Relaxed surfaces of Pb2Lu3Li3Te8 (R-3m)

Miller indices refer to the conventional cell with roughly a = 8.7 Å, c = 21.7 Å. A slab's termination, or an adsorbate's site, needn't be the most stable one. Unless it was free, the lattice is the bulk crystal's, which may come from another functional.

A (01-15) slab (9 Li, 9 Lu, 6 Pb and 24 Te atoms), relaxed in r2SCAN+rVV10 with the first 20 atoms held:
48
Lattice="8.7295 0 0 4.3648 14.5238 0 0 0 28.4004" pbc="T T F"
Te 4.365 8.027 12.292
Te 8.729 8.052 12.264
Te 2.213 0.833 12.374
Te 6.517 0.833 12.374
Lu 4.365 2.813 13.26
Pb 8.729 2.813 13.26
Li 6.547 10.075 13.26
Li 10.912 10.075 13.26
Te 2.213 4.794 14.146
Te 6.517 4.794 14.146
Te 8.729 12.123 14.228
Te 4.365 12.099 14.256
Pb 4.365 6.796 15.14
Li 8.729 6.796 15.14
Lu 6.547 14.058 15.14
Lu 10.912 14.058 15.14
Te 4.365 1.493 16.024
Te 8.729 1.469 16.052
Te 6.517 8.798 16.135
Te 10.942 8.798 16.135
Pb 8.74 5.59 7.709
Te 6.626 7.437 8.596
Te 10.817 7.482 8.58
Pb 4.382 9.464 9.605
Lu 8.708 9.334 9.727
Li 2.224 2.586 10.308
Te 8.725 4.187 10.337
Te 10.858 11.321 10.359
Te 6.588 11.35 10.383
Te 4.372 4.172 10.518
Lu 2.196 6.104 11.313
Lu 6.529 6.086 11.337
Pb 8.779 13.297 11.469
Li 4.283 12.92 11.563
Li 1.916 3.68 16.778
Li 6.75 3.735 16.812
Lu 4.388 10.797 17.07
Pb 8.667 10.802 17.338
Te 8.736 5.492 17.931
Te 6.397 12.851 17.903
Te 11.046 12.816 17.994
Te 4.415 5.411 18.081
Li 8.703 14.245 18.109
Lu 10.94 7.395 18.629
Lu 6.582 7.433 18.654
Te 4.388 9.248 19.697
Te 8.786 9.044 19.973
Li 10.915 10.806 19.98

A (10-14) slab (9 Li, 9 Lu, 6 Pb and 24 Te atoms), relaxed in r2SCAN+rVV10:
48
Lattice="8.7295 0 0 0 12.4011 0 0 0 28.4512" pbc="T T F"
Te 2.448 0.094 7.496
Te 6.356 12.327 7.553
Lu 6.36 9.655 8.262
Li 2.245 2.576 8.354
Pb 0.177 12.335 9.405
Lu 4.275 0.086 9.775
Te 8.664 9.224 9.787
Pb 0.114 6.127 9.912
Te 0.014 3.05 9.958
Te 4.371 3.199 9.971
Te 4.196 9.23 9.958
Li 4.384 6.34 10.451
Li 6.492 9.483 11.843
Te 6.56 0.014 11.926
Te 2.174 0.014 11.986
Te 6.675 6.086 12.006
Lu 2.175 2.993 12.081
Lu 6.56 2.956 12.053
Te 2.15 6.127 12.089
Li 2.129 9.522 12.091
Te 4.384 3.056 14.191
Te 8.724 3.117 14.219
Lu 0.009 6.145 14.226
Pb 4.469 6.145 14.226
Te 8.724 9.173 14.232
Pb 4.457 12.346 14.226
Li 8.654 12.346 14.226
Te 4.384 9.234 14.26
Li 2.129 2.768 16.361
Te 2.15 6.163 16.362
Te 6.675 6.204 16.445
Lu 2.175 9.297 16.37
Lu 6.56 9.334 16.398
Te 2.174 12.276 16.465
Te 6.56 12.275 16.525
Li 6.492 2.807 16.608
Li 4.384 5.95 18
Te 4.196 3.06 18.493
Pb 0.114 6.162 18.539
Te 4.371 9.091 18.48
Te 0.014 9.24 18.493
Te 8.664 3.066 18.664
Lu 4.275 12.204 18.677
Pb 0.177 12.356 19.046
Li 2.245 9.714 20.097
Lu 6.36 2.635 20.19
Te 6.356 12.364 20.898
Te 2.448 12.196 20.955

A (01-15) slab (9 Li, 9 Lu, 6 Pb and 24 Te atoms), relaxed in r2SCAN+rVV10 with the first 20 atoms held:
48
Lattice="8.7295 0 0 4.3648 14.5238 0 0 0 26.4381" pbc="T T F"
Te 2.152 3.387 11.298
Te 6.578 3.387 11.298
Te 4.365 10.717 11.38
Te 8.729 10.692 11.408
Li 4.365 5.389 12.292
Pb 8.729 5.389 12.292
Lu 6.547 12.651 12.292
Lu 10.912 12.651 12.292
Te 4.365 0.062 13.204
Te 8.729 0.087 13.176
Te 6.578 7.391 13.286
Te 10.881 7.391 13.286
Li 2.182 2.11 14.172
Li 6.547 2.11 14.172
Pb 4.365 9.372 14.172
Lu 8.729 9.372 14.172
Te 8.729 4.158 15.14
Te 6.578 11.353 15.058
Te 10.881 11.353 15.058
Te 4.365 4.134 15.168
Te 4.365 3.268 7.383
Te 8.729 2.944 7.764
Lu 2.168 4.772 8.746
Lu 6.561 4.772 8.746
Pb 4.365 11.952 8.672
Te 8.729 6.824 9.279
Li 8.729 12.44 9.377
Te 4.365 6.713 9.518
Te 6.458 13.911 9.472
Te 11.001 13.911 9.472
Pb 4.365 1.704 9.952
Lu 8.729 1.45 10.332
Li 6.505 8.198 10.619
Li 10.954 8.198 10.619
Li 4.365 14.183 16.001
Lu 2.193 6.022 16.132
Lu 6.537 6.022 16.132
Pb 8.729 13.656 16.12
Te 8.729 8.033 16.901
Te 2.208 0.971 17.034
Te 6.522 0.971 17.034
Te 4.365 8.003 16.968
Li 6.532 9.598 17.135
Li 10.927 9.598 17.135
Lu 4.365 2.914 17.755
Pb 8.729 3.195 18.104
Te 2.391 4.908 18.819
Te 6.338 4.908 18.819

A (01-12) slab (6 Li, 6 Lu, 4 Pb and 16 Te atoms), relaxed in r2SCAN+rVV10 with the first 16 atoms held:
32
Lattice="8.7295 0 0 0 8.8082 0 0 0 24.6216" pbc="T T F"
Te 2.213 2.326 10.713
Te 6.517 2.326 10.713
Pb 0 0.157 10.757
Lu 4.365 0.157 10.757
Li 0 4.561 10.757
Pb 4.365 4.561 10.757
Te 2.213 6.796 10.802
Te 6.517 6.796 10.802
Te 4.365 0.143 13.82
Te 0 0.133 13.856
Li 2.182 2.398 13.857
Li 6.547 2.398 13.857
Te 0 4.653 13.894
Te 4.365 4.663 13.858
Lu 2.182 6.802 13.857
Lu 6.547 6.802 13.857
Te 0 0.267 7.496
Te 4.365 4.41 7.497
Te 4.365 0.234 7.729
Te 0 4.43 7.683
Lu 2.173 2.356 7.841
Lu 6.556 2.356 7.841
Li 1.991 6.6 7.908
Li 6.739 6.6 7.908
Li 4.365 0.657 16.631
Lu 0 4.564 16.728
Pb 0 0.324 16.919
Te 2.13 2.495 16.917
Te 6.599 2.495 16.917
Pb 4.365 4.665 16.919
Te 2.093 6.754 16.858
Te 6.637 6.754 16.858

A (0001) slab (6 Li, 6 Lu, 4 Pb and 16 Te atoms), relaxed in r2SCAN+rVV10 with the first 12 atoms held:
32
Lattice="8.7295 0 0 -4.3648 7.56 0 0 0 29.6875" pbc="T T F"
Te 0 0 12.973
Te -2.152 3.798 12.985
Te 2.152 3.798 12.985
Te 0 7.525 12.985
Li 2.182 1.26 14.844
Li 6.547 1.26 14.844
Pb 0 5.04 14.844
Li 4.365 5.04 14.844
Te 4.365 2.52 16.714
Te 0 2.555 16.702
Te -2.152 6.282 16.702
Te 2.152 6.282 16.702
Pb 0 0.206 7.6
Li 2.194 3.749 8.669
Li 6.536 3.749 8.669
Te 4.365 5.23 9.321
Te 2.125 1.177 9.404
Te 6.605 1.177 9.404
Te 0 5.053 9.508
Lu 0 2.484 11.26
Pb 4.365 2.556 11.34
Lu -2.178 6.309 11.313
Lu 2.178 6.309 11.313
Lu 4.365 0.019 18.503
Lu 2.2 3.791 18.493
Lu 6.53 3.791 18.493
Pb 4.365 7.486 18.833
Te 0 5.069 20.11
Te 2.303 1.346 20.249
Te 6.426 1.346 20.249
Te 4.365 4.846 20.238
Li 0 2.575 21.18

A (0001) slab (12 Li, 12 Lu, 8 Pb and 32 Te atoms), relaxed in r2SCAN+rVV10 with the first 24 atoms held:
64
Lattice="8.7295 0 0 0 15.1199 0 0 0 29.6875" pbc="T T F"
Te 0 0 12.973
Te 2.152 3.798 12.985
Te 6.578 3.798 12.985
Te 0 7.525 12.985
Te 4.365 7.56 12.973
Te 2.213 11.358 12.985
Te 6.517 11.358 12.985
Te 4.365 15.085 12.985
Li 2.182 1.26 14.844
Li 6.547 1.26 14.844
Pb 0 5.04 14.844
Li 4.365 5.04 14.844
Li 2.182 8.82 14.844
Li 6.547 8.82 14.844
Li 0 12.6 14.844
Pb 4.365 12.6 14.844
Te 4.365 2.52 16.714
Te 0 2.555 16.702
Te 2.152 6.282 16.702
Te 6.578 6.282 16.702
Te 0 10.08 16.714
Te 4.365 10.115 16.702
Te 2.213 13.842 16.702
Te 6.517 13.842 16.702
Pb 0 14.967 7.717
Li 2.195 3.881 8.573
Li 6.534 3.881 8.573
Li 4.365 15.067 8.665
Te 2.085 1.235 9.37
Te 6.645 1.235 9.37
Te 4.365 5.198 9.404
Te 2.344 8.713 9.405
Te 6.386 8.713 9.405
Te 4.365 12.613 9.535
Te 0 12.691 9.498
Te 0 5.018 9.566
Pb 0 9.842 10.926
Lu 2.206 6.438 11.211
Lu 6.523 6.438 11.211
Lu 4.365 10.04 11.158
Lu 0 2.512 11.319
Pb 4.365 2.674 11.266
Lu 2.199 13.761 11.301
Lu 6.53 13.761 11.301
Lu 2.185 3.776 18.317
Lu 6.544 3.776 18.317
Lu 0 7.682 18.406
Lu 2.181 11.349 18.544
Lu 6.548 11.349 18.544
Lu 4.365 14.99 18.47
Pb 4.365 7.822 18.627
Pb 0 14.754 18.602
Te 2.275 1.327 20.211
Te 6.454 1.327 20.211
Te 0 5.011 20.186
Te 4.365 12.61 20.153
Te 4.365 4.918 20.3
Te 2.02 8.902 20.285
Te 6.709 8.902 20.285
Te 0 12.37 20.294
Li 0 2.443 21.037
Li 2.177 6.404 21.052
Li 6.553 6.404 21.052
Pb 4.365 2.421 21.972
